Relaxed structures from a DFT study of an N vacancy near the interface of SiO2 on Si3N4

They can include metastable forms and reference structures, such as a clean host or a free molecule. Learned potentials proposed many of the starting structures, and made any amorphous part.

A periodic cell (H22N161O150Si194, charge +1), relaxed in HSE06:
527
Lattice="11.3 11.3 0 -11.3 11.3 0 0.0291 0.0511 25.4063" pbc="T T T"
O -4.998 10.145 0.139
O 6.259 10.115 0.138
Si 1.087 7.869 0.207
Si -4.434 8.625 0.256
Si 6.853 8.611 0.254
Si -8.087 9.732 0.308
Si 3.198 9.73 0.349
O -0.806 10.585 0.321
O 10.482 10.587 0.321
O -2.317 5.914 0.355
O -2.289 17.207 0.355
N 1.785 17.78 0.353
N -0.591 19.175 0.439
N -0.587 7.866 0.463
Si -1.667 2.253 0.66
Si -1.673 13.575 0.698
O -0.195 2.938 0.826
O 5.005 5.861 0.816
N -7.112 8.372 0.815
O 4.988 17.225 0.801
N 4.116 8.308 0.858
N 1.658 9.331 0.934
O -0.221 14.264 0.948
N 1.672 20.575 0.878
Si 1.163 2.015 1.027
N -7.522 11.149 1.083
N 3.786 11.146 1.102
Si 1.151 13.341 1.071
Si -5.121 16.069 1.113
Si 6.12 16.103 1.089
Si 3.562 3.876 1.17
N -2.983 3.109 1.274
Si -5.79 10.915 1.282
Si 5.512 10.916 1.291
N -3.01 14.416 1.305
Si 3.48 15.14 1.335
Si -1.317 6.628 1.41
Si -1.291 17.921 1.417
O 2.576 2.626 1.509
N -5.035 12.348 1.616
N 6.286 12.336 1.621
O 2.557 13.852 1.688
N 5.091 14.815 1.728
Si 1.507 6.317 1.843
N 6.604 7.948 1.828
N -4.681 7.962 1.836
N -2.038 12.192 1.815
N 9.287 12.195 1.822
N -6.195 14.835 1.776
N -0.071 5.554 1.934
Si -0.685 11.147 1.877
Si 10.637 11.143 1.874
N -0.097 16.818 2.012
Si 1.525 17.444 1.976
N 2.694 5.059 2.075
Si -3.529 12.905 2.077
Si 7.792 12.912 2.066
N 0.695 0.91 2.205
N 0.675 12.197 2.219
N 2.717 16.275 2.342
N -4.186 5.286 2.424
Si -6.271 8.421 2.379
Si 5.021 8.416 2.4
N -4.159 16.588 2.446
Si 1.294 9.263 2.628
Si 1.306 20.503 2.577
Si -5.782 13.457 2.735
Si 5.535 13.464 2.724
Si -3.243 3.909 2.787
N -6.095 10.061 2.797
N 5.209 10.056 2.801
Si -3.252 15.191 2.833
N -2.156 7.102 2.903
N -0.336 9.818 2.879
Si -7.544 11.02 2.877
Si 3.768 11.038 2.903
N -2.15 18.428 2.896
H -1.029 20.383 2.945
N -0.311 21.093 2.85
Si -3.91 6.924 2.96
H -1.036 9.094 2.988
Si -3.901 18.229 2.965
N 1.46 7.615 3.106
N 1.473 18.855 3.081
Si -0.285 4.65 3.392
N -4.219 13.839 3.423
N 7.1 13.859 3.397
H 3.587 6.94 3.512
N -8.921 10.2 3.506
N 2.398 10.224 3.544
Si -0.314 15.927 3.469
H 3.629 18.187 3.479
N 0.925 3.454 3.61
N -7.003 12.562 3.61
N 4.327 12.577 3.64
N -1.776 3.875 3.703
Si 2.43 4.293 3.65
N -6.898 7.497 3.695
N 4.401 7.5 3.707
N 0.882 14.733 3.744
Si 0.719 1.732 3.809
Si 0.712 13.003 3.837
N -1.798 15.149 3.755
Si 2.385 15.548 3.853
H -1.573 1.867 4.064
H -1.56 13.201 4.122
N -0.817 1.326 4.45
Si -1.635 6.706 4.533
N -0.83 12.592 4.455
Si -1.643 18.029 4.532
N 2.453 5.686 4.593
N -0.122 5.992 4.607
N -4.473 7.373 4.583
N 6.823 7.389 4.577
N -0.138 17.308 4.645
Si 1.354 6.922 4.695
N 2.415 16.975 4.733
Si 1.347 18.229 4.729
N 3.45 3.549 4.84
N -9.347 12.468 4.887
N 1.967 12.462 4.916
N 3.44 14.836 4.995
N -2.853 5.547 5.11
Si -9.412 10.739 5.09
Si 1.902 10.741 5.129
Si -7.784 13.191 5.06
Si 3.535 13.174 5.112
N -2.863 16.864 5.102
Si -6.056 7.214 5.163
Si 5.244 7.207 5.166
H -3.864 13.761 5.205
H 7.424 13.772 5.194
Si -2.242 4.016 5.433
Si -2.264 15.336 5.471
N 0.333 10.424 5.68
N 0.322 21.729 5.662
N -2.026 7.769 5.843
Si -1.013 11.614 5.782
Si 10.286 11.63 5.772
N -2.038 19.086 5.84
Si 3.299 4.98 5.856
Si -3.508 6.84 5.919
N 8.076 14.016 5.946
Si -3.515 18.155 5.918
N 4.856 5.661 5.997
N -3.224 14.019 5.964
Si 3.311 16.298 5.963
N 4.869 16.975 6.021
N 1.882 7.667 6.189
N -8.234 10.157 6.224
N 1.86 19.007 6.212
H -0.393 4.951 6.339
N 3.07 10.14 6.259
N -2.373 10.679 6.266
N 8.922 10.693 6.261
H -5.759 10.705 6.387
H 5.553 10.665 6.426
H -0.469 16.344 6.393
N -6.235 8.289 6.548
N -1.093 4.28 6.627
N 5.065 8.275 6.553
N -7.137 12.871 6.647
N 4.185 12.833 6.685
N -1.136 15.637 6.674
Si -7.944 8.539 6.793
Si 3.357 8.514 6.795
Si -2.003 9.081 6.886
Si -7.029 11.161 6.942
Si -2.007 20.394 6.883
Si 4.284 11.13 6.979
N -0.571 0.857 7.314
N 2.276 5.14 7.289
N -0.574 12.154 7.324
N -4.296 6.557 7.391
Si 0.349 10.643 7.388
N 2.286 16.475 7.372
Si -5.523 16.572 7.415
Si 5.796 16.574 7.429
N -4.31 17.854 7.383
Si 0.349 21.943 7.37
Si -3.827 13.795 7.55
Si 7.476 13.794 7.538
N -5.234 14.849 7.636
N 6.069 14.846 7.641
Si 1.845 6.765 7.711
N -3.604 9.162 7.726
N 7.691 9.166 7.722
Si -3.317 10.896 7.736
Si 7.978 10.901 7.735
Si 1.837 18.099 7.74
Si -4.972 8.139 7.842
Si 6.327 8.138 7.845
N -0.539 9.28 7.945
N -4.503 12.173 7.9
N 6.797 12.176 7.912
N -0.543 20.586 7.939
N -9.67 11.507 8.128
N 1.629 11.512 8.145
Si 4.684 13.849 8.087
Si -6.619 13.854 8.068
Si -1.035 3.791 8.227
N 0.597 3.154 8.266
N 3.17 7.667 8.315
N 0.587 14.463 8.27
Si -1.046 15.103 8.255
N 3.172 18.999 8.32
Si 0.537 1.494 8.406
Si 0.533 12.8 8.414
N -2.366 2.718 8.494
N -2.37 14.02 8.508
Si 1.973 4.064 8.59
Si 1.961 15.367 8.627
N 4.217 10.847 8.703
N -7.088 10.86 8.669
N 4.899 5.538 8.839
N 4.909 16.844 8.846
N 0.595 6.94 8.909
N -8.025 14.389 8.866
N 3.268 14.387 8.875
N 0.588 18.255 8.936
N -2.426 11.165 9.178
N 8.878 11.16 9.174
Si -5.637 11.674 9.216
Si 5.667 11.674 9.236
Si 0.254 8.591 9.282
Si 0.238 19.908 9.292
Si 4.304 7.011 9.438
Si -8.706 10.972 9.417
Si 2.594 10.97 9.431
Si 4.304 18.319 9.433
N 5.621 8.145 9.457
N -5.678 8.15 9.453
N -1.067 4.859 9.568
Si -1.89 12.758 9.575
Si 9.411 12.756 9.567
N -1.075 16.165 9.599
H -6.015 16.28 9.591
H 5.283 16.289 9.606
N -6.2 13.163 9.689
N 5.097 13.162 9.707
N 1.702 9.54 9.855
N 1.69 20.853 9.855
N -0.21 1.264 9.961
N -0.211 12.568 9.971
H -1.908 4.82 10.124
N 1.737 4.848 10.123
Si 0.262 5.738 10.178
H -1.912 16.122 10.16
N 1.715 16.137 10.158
Si 0.254 17.046 10.2
N 6.471 10.644 10.292
N -4.837 10.654 10.285
Si -7.731 13.597 10.397
Si 3.563 13.595 10.41
Si -3.252 11.183 10.666
Si 8.057 11.174 10.665
N -8.889 12.296 10.651
N 2.409 12.291 10.667
Si -5.426 9.141 10.831
Si 5.876 9.132 10.839
N -0.382 8.665 10.874
N -0.394 19.983 10.887
N 3.883 6.489 11.036
H -2.492 7.026 11.025
N -2.859 12.878 10.97
N 8.444 12.871 10.964
N 3.869 17.795 11.026
H -2.495 18.334 11.026
Si 2.939 5.021 11.33
Si 2.932 16.325 11.344
Si 0.655 0.857 11.359
Si 0.651 12.155 11.37
Si 1.18 9.203 11.452
Si 1.177 20.512 11.454
N -7.624 14.773 11.699
N 3.663 14.774 11.704
N -0.117 6.242 11.821
Si -1.317 7.524 11.751
N -0.124 17.557 11.836
Si -1.326 18.834 11.761
O -4.241 8.746 11.905
O 7.058 8.733 11.917
N -6.818 9.169 11.905
N 4.486 9.157 11.916
N -2.589 10.759 12.219
N 8.709 10.754 12.222
Si -7.531 7.638 12.308
Si 3.774 7.628 12.323
N -10.343 10.678 12.264
N 0.948 10.666 12.266
N 2.047 8.011 12.396
N 2.044 19.32 12.393
Si -2.216 12.471 12.48
Si 9.082 12.467 12.475
N -0.512 1.586 12.584
N -0.512 12.888 12.596
O 2.238 5.407 12.759
O 2.242 16.722 12.774
Si 1.162 6.609 12.922
O 5.593 16.034 12.933
Si 1.161 17.92 12.927
Si -3.852 9.936 12.984
Si 7.449 9.928 12.993
N 6.096 11.049 13.029
N -5.202 11.057 13.023
O -5.7 16.022 12.99
Si 4.52 14.825 13.246
N -1.68 8.149 13.305
Si -6.675 10.236 13.305
Si 4.62 10.23 13.311
Si -6.787 14.817 13.255
N -1.709 19.447 13.315
H -1.116 8.968 13.503
O -8.024 11.114 13.509
O 3.267 11.1 13.512
H -1.133 20.254 13.528
O 8.038 12.942 13.649
O -5.908 13.523 13.595
O 5.405 13.531 13.573
N -6.642 7.055 13.747
O -3.263 12.947 13.654
N 4.649 7.047 13.779
Si -9.585 10.744 13.782
Si 1.704 10.735 13.788
Si -5.295 5.96 13.904
O -3.846 6.745 13.879
Si -4.787 12.442 13.943
Si 6.511 12.442 13.937
Si -5.319 17.242 13.977
O -3.863 18.018 13.976
Si 0.101 1.865 14.128
Si 0.107 13.173 14.141
O 1.13 3.098 14.229
O 1.147 14.397 14.232
O 0.856 6.873 14.508
Si -2.886 7.933 14.499
O 0.843 18.192 14.506
Si -2.893 19.232 14.532
O 3.568 3.709 14.607
N -3.717 9.437 14.631
N 7.573 9.437 14.645
O -10.347 11.876 14.61
O 0.943 11.869 14.613
O 3.588 15.006 14.606
O 1.501 9.424 14.681
O 1.516 20.735 14.675
N -6.437 9.547 14.893
N 4.856 9.546 14.901
O -1.079 2.082 15.189
Si -6.777 7.921 15.236
O -1.068 13.411 15.206
O -5.107 5.162 15.313
Si 4.518 7.926 15.263
Si 2.219 3.287 15.422
Si 2.237 14.593 15.428
O -5.192 16.455 15.411
Si 1.536 19.329 15.449
Si 1.531 8.019 15.457
O -4.886 11.827 15.458
O 6.403 11.836 15.455
Si -4.994 10.189 15.612
Si 6.294 10.2 15.617
O 3.054 18.942 15.825
O 3.049 7.644 15.851
O -2.196 7.755 15.949
O -2.163 19.083 15.966
O -5.667 7.399 16.327
O -8.896 13.179 16.265
O 2.383 13.182 16.273
O 5.616 7.411 16.377
O 1.528 4.368 16.472
O 1.575 15.703 16.46
Si -4.978 5.965 16.703
Si -1.085 1.96 16.788
O -0.801 5.805 16.828
Si -1.063 13.303 16.808
O -0.771 17.104 16.824
Si -4.97 17.294 16.77
O 0.825 8.227 16.892
O 0.824 19.546 16.876
Si -2.018 6.788 17.224
O -5.105 9.97 17.231
O 6.164 9.979 17.232
O 8.736 12.819 17.187
O -2.575 12.972 17.211
Si -1.974 18.096 17.225
O 0.073 0.967 17.297
O -3.485 6.09 17.328
O 0.052 12.246 17.295
O -3.449 17.402 17.311
Si 0.185 4.655 17.372
Si -9.625 12.193 17.378
Si 1.662 12.194 17.393
Si 0.251 15.988 17.392
O -0.756 3.364 17.474
O -9.343 10.579 17.505
O 1.945 10.569 17.514
O -0.656 14.675 17.509
O 5.464 16.419 17.735
O -5.743 16.517 17.937
Si 1.195 9.245 18.108
Si 1.206 20.547 18.102
O -6.611 14.108 18.329
O 4.671 14.09 18.385
Si -5.434 10.773 18.6
Si 5.822 10.766 18.608
Si -3.316 13.114 18.623
Si 7.956 13.078 18.565
O 7.264 14.541 18.595
O -1.661 7.5 18.653
O -0.229 9.682 18.743
O -6.897 11.469 18.718
O -4.454 12.02 18.719
O 6.824 11.99 18.747
O -9.028 12.871 18.74
Si 5.791 15.208 18.734
O -1.63 18.794 18.662
O -0.222 20.99 18.736
O 4.369 11.459 18.752
O 2.249 12.86 18.752
O -4.043 14.565 18.806
Si -5.527 15.204 18.825
O 0.548 5.04 18.893
O 0.609 16.406 18.896
Si -7.452 12.939 19.069
Si 3.817 12.937 19.137
O 2.048 8.384 19.242
O 2.079 19.699 19.199
Si -1.345 8.827 19.545
Si -1.327 20.127 19.55
O -2.218 12.755 19.741
O 9.025 12.792 19.736
O 8.539 9.526 19.793
O -2.752 9.569 19.783
O 6.009 9.808 19.912
O -5.267 9.858 19.931
O 5.735 15.932 20.169
O 3.826 17.869 20.215
O 3.698 6.467 20.31
O -5.841 15.754 20.335
Si 0.654 4.946 20.484
Si 2.389 7.45 20.528
Si 0.743 16.266 20.496
Si 2.493 18.77 20.482
O -7.346 13.435 20.628
O 1.844 3.846 20.726
O 3.919 13.397 20.68
O 1.841 15.103 20.726
Si 7.333 9.801 20.847
O 1.196 6.411 20.943
Si -3.94 9.837 20.866
O 1.308 17.735 20.933
O -0.716 8.704 21.05
Si 4.83 16.913 21.079
O -0.7 20.037 21.056
Si 4.738 5.604 21.167
O -0.687 4.466 21.286
Si -2.304 12.254 21.278
Si 8.928 12.252 21.256
O -0.647 15.83 21.273
Si 3.023 3.1 21.474
O -3.623 11.31 21.517
O 7.638 11.271 21.505
Si 3.134 14.536 21.512
O 10.214 11.349 21.619
O -1.046 11.311 21.658
O 2.857 19.762 21.721
O 2.812 8.338 21.815
O -5.523 6.534 21.982
O -4.051 8.704 22.012
O 7.175 8.655 21.991
O -2.319 13.68 22.05
O 3.992 15.837 21.957
O 5.707 6.46 22.07
O 8.898 13.661 22.066
Si -0.477 21.245 22.143
Si -0.492 9.881 22.171
O 3.819 4.524 22.252
O 1.097 21.565 22.378
Si -1.331 3.508 22.473
O 1.076 10.101 22.495
Si -1.246 14.842 22.453
O -8.745 13.539 22.714
O 2.664 13.762 22.824
Si -4.505 7.396 22.88
Si 6.766 7.383 22.913
O -0.078 2.647 23.014
Si -9.129 9.206 22.97
O -0.005 13.986 23
Si 2.159 9.072 23.099
O -3.227 6.472 23.268
O -3.251 17.772 23.278
O -1.208 9.367 23.513
O -1.194 20.75 23.498
Si 1.352 2.731 23.675
O -2 4.318 23.695
Si 1.414 14.247 23.69
O -1.975 15.637 23.668
O 1.665 4.382 23.806
Si 3.202 4.897 23.844
O 1.451 15.925 23.752
O 1.257 19.451 23.799
O 1.41 7.951 24.017
O 3.669 17.851 24.018
O 3.631 6.42 24.12
O -8.094 9.83 24.061
O 3.222 9.779 24.104
Si -2.996 5.365 24.44
N -5.188 7.781 24.403
N 6.059 7.758 24.422
Si -2.962 16.655 24.438
Si 2.534 16.81 24.592
H 9.489 13.096 24.708
H -1.773 13.161 24.726
O 1.48 1.693 24.886
O 1.5 13.199 24.919
O 3.83 3.949 24.953
O -4.4 4.762 25.02
O -4.373 16.06 25.021
Si -6.599 7.168 25.144
Si -1.338 9.249 25.112
Si -1.357 20.565 25.091
Si 4.684 7.122 25.212
O 3.345 15.542 25.194
O 8.417 8.874 25.335
O -2.857 8.881 25.4
Si 1.066 19.298 25.391
